Relaxed structures from a DFT study of (CH3)3CN adsorbed on Si-terminated Mo5Si3(110)

They can include metastable forms and reference structures, such as a clean host or a free molecule. Learned potentials proposed many of the starting structures, and made any amorphous part.

A slab (C4H9Mo30NSi24), relaxed in rev-vdW-DF2 with the first 21 atoms held:
68
Lattice="10.0396 0 0 -0.743 10.012 0 0 0 25" pbc="T T F"
Si 9.141 0.834 6
Si 7.344 2.503 6
Si 5.547 4.172 6
Si 3.75 5.84 6
Si 1.953 7.509 6
Si 0.156 9.178 6
Mo 6.842 0.161 7.01
Mo 1.4 1.508 7.01
Mo 3.248 3.498 7.01
Mo 7.846 4.845 7.01
Mo -0.346 6.835 7.01
Mo 4.251 8.183 7.01
Si 4.121 0.834 7.129
Si 0.527 4.172 7.129
Si 6.973 7.509 7.129
Mo 8.93 2.409 8.058
Mo 5.758 2.597 8.058
Mo 5.335 5.746 8.058
Mo 2.164 5.935 8.058
Mo 1.741 9.083 8.058
Mo 8.61 9.272 8.058
Mo 4.996 0.022 9.426
Si 0.773 0.834 9.379
Si 7.463 0.837 9.38
Mo 3.234 1.659 9.428
Mo 1.4 3.361 9.431
Si 3.873 4.173 9.379
Si 7.231 4.176 9.393
Mo -0.367 5.002 9.444
Si 0.276 7.498 9.393
Si 3.623 7.514 9.38
Mo 6.076 8.341 9.417
Mo 7.836 6.708 9.517
Mo 8.936 2.421 10.72
Mo 5.756 2.59 10.707
Mo 5.353 5.791 10.723
Mo 2.152 5.928 10.72
Mo 1.748 9.087 10.707
Mo 8.566 9.252 10.723
Mo 6.831 0.146 11.743
Mo 1.411 1.545 11.731
Mo 3.212 3.485 11.731
Mo 4.266 8.195 11.744
Si 4.122 0.833 11.829
Si 0.506 4.191 11.816
Mo 7.817 4.843 11.824
Mo -0.346 6.865 11.825
Si 6.921 7.557 11.976
Si 9.149 0.85 12.731
Si 5.496 4.146 12.693
Si 3.736 5.832 12.731
Si 0.178 9.23 12.695
Si 7.334 2.49 12.768
Si 1.966 7.521 12.767
N 7.99 6.563 13.108
C 7.976 6.579 14.624
H 8.859 4.588 14.78
H 0.012 5.916 14.781
H 5.805 6.796 14.772
H 7.52 8.713 14.772
H 6.38 5.107 14.912
H 9.264 8.33 14.897
C 9.052 5.614 15.132
C 6.607 6.153 15.165
C 8.252 7.988 15.16
H 9.058 5.609 16.232
H 6.605 6.237 16.262
H 8.179 7.983 16.257

A slab (C4H9Mo30NSi24), relaxed in rev-vdW-DF2 with the first 21 atoms held:
68
Lattice="10.0396 0 0 -0.743 10.012 0 0 0 25" pbc="T T F"
Si 9.141 0.834 6
Si 7.344 2.503 6
Si 5.547 4.172 6
Si 3.75 5.84 6
Si 1.953 7.509 6
Si 0.156 9.178 6
Mo 6.842 0.161 7.01
Mo 1.4 1.508 7.01
Mo 3.248 3.498 7.01
Mo 7.846 4.845 7.01
Mo -0.346 6.835 7.01
Mo 4.251 8.183 7.01
Si 4.121 0.834 7.129
Si 0.527 4.172 7.129
Si 6.973 7.509 7.129
Mo 8.93 2.409 8.058
Mo 5.758 2.597 8.058
Mo 5.335 5.746 8.058
Mo 2.164 5.935 8.058
Mo 1.741 9.083 8.058
Mo 8.61 9.272 8.058
Mo 4.998 0.011 9.425
Si 0.775 0.834 9.38
Si 7.474 0.833 9.397
Mo 3.241 1.655 9.419
Mo 1.411 3.355 9.419
Si 3.874 4.172 9.386
Si 7.217 4.166 9.386
Mo -0.358 4.986 9.425
Mo 7.847 6.686 9.432
Si 0.278 7.516 9.398
Si 3.62 7.505 9.387
Mo 6.087 8.32 9.432
Mo 5.749 2.573 10.743
Mo 5.346 5.757 10.738
Mo 2.141 5.923 10.743
Mo 8.592 9.254 10.736
Mo 8.943 2.446 10.764
Mo 1.778 9.1 10.765
Mo 1.473 1.586 11.722
Mo 3.224 3.472 11.743
Mo 7.854 4.863 11.748
Mo 4.269 8.192 11.748
Mo 6.765 0.11 11.75
Si 4.115 0.832 11.831
Si 0.524 4.165 11.83
Mo -0.391 6.754 11.751
Si 6.968 7.504 11.842
Si 9.052 0.803 12.681
Si 0.13 9.086 12.682
Si 7.328 2.483 12.784
Si 5.541 4.169 12.762
Si 3.748 5.835 12.762
Si 1.934 7.492 12.783
N 0.494 0.532 13.676
H 2.891 1.209 14.769
H 1.074 2.965 14.765
C 0.773 0.837 15.115
H 9.426 2.525 15.152
H 1.769 9.528 15.197
C 2.252 0.568 15.396
C 0.442 2.306 15.38
H -0.642 8.872 15.748
H 8.858 0.103 15.751
C 9.18 9.93 15.963
H 0.617 2.545 16.44
H 2.478 0.78 16.452
H 0.059 0.097 17.034

A slab (C4H9Mo30NSi24), relaxed in rev-vdW-DF2 with the first 21 atoms held:
68
Lattice="10.0396 0 0 -0.743 10.012 0 0 0 25" pbc="T T F"
Si 9.141 0.834 6
Si 7.344 2.503 6
Si 5.547 4.172 6
Si 3.75 5.84 6
Si 1.953 7.509 6
Si 0.156 9.178 6
Mo 6.842 0.161 7.01
Mo 1.4 1.508 7.01
Mo 3.248 3.498 7.01
Mo 7.846 4.845 7.01
Mo -0.346 6.835 7.01
Mo 4.251 8.183 7.01
Si 4.121 0.834 7.129
Si 0.527 4.172 7.129
Si 6.973 7.509 7.129
Mo 8.93 2.409 8.058
Mo 5.758 2.597 8.058
Mo 5.335 5.746 8.058
Mo 2.164 5.935 8.058
Mo 1.741 9.083 8.058
Mo 8.61 9.272 8.058
Mo 4.996 0.011 9.432
Si 0.77 0.831 9.386
Si 7.466 0.841 9.398
Mo 3.236 1.646 9.432
Mo 1.404 3.349 9.425
Si 3.88 4.171 9.398
Si 7.22 4.172 9.38
Mo -0.353 4.992 9.419
Mo 7.856 6.692 9.419
Si 0.28 7.51 9.386
Si 3.623 7.503 9.386
Mo 6.087 8.323 9.425
Mo 5.741 2.579 10.736
Mo 2.154 5.911 10.743
Mo 1.752 9.095 10.738
Mo 8.586 9.261 10.744
Mo 8.966 2.425 10.764
Mo 5.349 5.784 10.765
Mo 1.417 1.517 11.748
Mo 7.918 4.923 11.722
Mo -0.37 6.81 11.743
Mo 4.26 8.2 11.748
Mo 6.798 0.079 11.751
Si 4.117 0.829 11.842
Mo 3.171 3.448 11.751
Si 0.521 4.169 11.831
Si 6.97 7.503 11.831
Si 7.319 2.412 12.681
Si 5.458 4.139 12.681
Si 9.123 0.817 12.783
Si 3.734 5.821 12.783
Si 1.947 7.506 12.762
Si 0.154 9.172 12.762
N 6.939 3.868 13.677
H 9.325 4.599 14.768
H 7.46 6.305 14.771
C 7.219 4.169 15.116
H 8.991 2.89 15.169
H 5.791 5.821 15.184
C 8.706 3.932 15.387
C 6.855 5.628 15.393
H 6.604 2.172 15.746
H 5.286 3.377 15.748
C 6.356 3.224 15.961
H 8.93 4.132 16.446
H 7.042 5.867 16.451
H 6.525 3.406 17.033

A slab (C4H9Mo30NSi24), relaxed in rev-vdW-DF2 with the first 21 atoms held:
68
Lattice="10.0396 0 0 -0.743 10.012 0 0 0 25" pbc="T T F"
Si 9.141 0.834 6
Si 7.344 2.503 6
Si 5.547 4.172 6
Si 3.75 5.84 6
Si 1.953 7.509 6
Si 0.156 9.178 6
Mo 6.842 0.161 7.01
Mo 1.4 1.508 7.01
Mo 3.248 3.498 7.01
Mo 7.846 4.845 7.01
Mo -0.346 6.835 7.01
Mo 4.251 8.183 7.01
Si 4.121 0.834 7.129
Si 0.527 4.172 7.129
Si 6.973 7.509 7.129
Mo 8.93 2.409 8.058
Mo 5.758 2.597 8.058
Mo 5.335 5.746 8.058
Mo 2.164 5.935 8.058
Mo 1.741 9.083 8.058
Mo 8.61 9.272 8.058
Mo 5.001 0.017 9.422
Si 0.768 0.829 9.382
Si 7.475 0.84 9.381
Mo 3.242 1.651 9.422
Mo 1.418 3.344 9.394
Si 3.878 4.179 9.383
Si 7.232 4.184 9.402
Si 0.268 7.496 9.402
Si 3.621 7.502 9.381
Mo 6.083 8.335 9.393
Mo -0.358 4.993 9.476
Mo 7.86 6.685 9.471
Mo 5.762 2.606 10.705
Mo 1.733 9.079 10.705
Mo 8.943 2.434 10.762
Mo 5.359 5.758 10.764
Mo 2.14 5.92 10.763
Mo 8.6 9.248 10.765
Mo 6.824 0.185 11.726
Mo 1.42 1.477 11.731
Mo 3.281 3.481 11.732
Si 6.83 7.642 11.744
Mo 4.227 8.199 11.727
Si 4.121 0.834 11.833
Si 0.68 4.03 11.753
Mo 7.855 4.853 11.931
Mo -0.353 6.825 11.931
Si 9.14 0.834 12.784
Si 7.331 2.472 12.756
Si 5.526 4.163 12.778
Si 3.75 5.842 12.785
Si 1.983 7.525 12.755
Si 0.163 9.199 12.779
N 8.785 5.826 13.387
C 8.735 5.876 14.868
H 6.68 6.623 14.855
H 7.925 7.907 14.851
H 9.07 3.732 15.113
H 0.85 5.609 15.1
H 7.348 4.209 15.16
H 0.319 7.314 15.155
C 7.666 6.914 15.251
C 0.057 6.289 15.446
C 8.364 4.506 15.452
H 7.595 6.986 16.347
H 0.014 6.243 16.544
H 8.405 4.556 16.55

A slab (C4H9Mo30NSi24), relaxed in rev-vdW-DF2 with the first 21 atoms held:
68
Lattice="10.0396 0 0 -0.743 10.012 0 0 0 25" pbc="T T F"
Si 9.141 0.834 6
Si 7.344 2.503 6
Si 5.547 4.172 6
Si 3.75 5.84 6
Si 1.953 7.509 6
Si 0.156 9.178 6
Mo 6.842 0.161 7.01
Mo 1.4 1.508 7.01
Mo 3.248 3.498 7.01
Mo 7.846 4.845 7.01
Mo -0.346 6.835 7.01
Mo 4.251 8.183 7.01
Si 4.121 0.834 7.129
Si 0.527 4.172 7.129
Si 6.973 7.509 7.129
Mo 8.93 2.409 8.058
Mo 5.758 2.597 8.058
Mo 5.335 5.746 8.058
Mo 2.164 5.935 8.058
Mo 1.741 9.083 8.058
Mo 8.61 9.272 8.058
Mo 5.001 0.018 9.422
Si 0.767 0.829 9.382
Si 7.475 0.839 9.382
Mo 3.241 1.651 9.421
Mo 1.416 3.345 9.393
Si 3.879 4.178 9.381
Si 7.232 4.183 9.401
Si 0.268 7.496 9.402
Si 3.621 7.502 9.382
Mo 6.081 8.336 9.394
Mo -0.36 4.996 9.47
Mo 7.857 6.687 9.477
Mo 5.766 2.601 10.705
Mo 1.737 9.075 10.705
Mo 8.938 2.433 10.766
Mo 5.361 5.76 10.763
Mo 2.141 5.922 10.763
Mo 8.597 9.246 10.762
Mo 6.823 0.191 11.731
Mo 1.418 1.482 11.727
Mo 3.273 3.481 11.725
Si 0.67 4.038 11.744
Mo 4.219 8.199 11.73
Si 4.121 0.834 11.833
Si 6.82 7.65 11.754
Mo 7.853 4.853 11.928
Mo -0.356 6.825 11.934
Si 9.142 0.833 12.785
Si 7.334 2.48 12.78
Si 5.517 4.154 12.755
Si 3.749 5.837 12.785
Si 1.975 7.518 12.774
Si 0.167 9.206 12.759
N 8.758 5.855 13.388
H 9.299 3.665 14.839
H 0.676 4.757 14.877
C 8.79 5.791 14.869
H 6.966 4.611 15.122
H 6.695 6.376 15.067
H 0.36 7.242 15.168
H 8.762 7.955 15.166
C 9.692 4.605 15.255
C 7.373 5.584 15.424
C 9.357 7.081 15.474
H -0.305 4.514 16.351
H 7.401 5.621 16.523
H 9.326 7.01 16.571
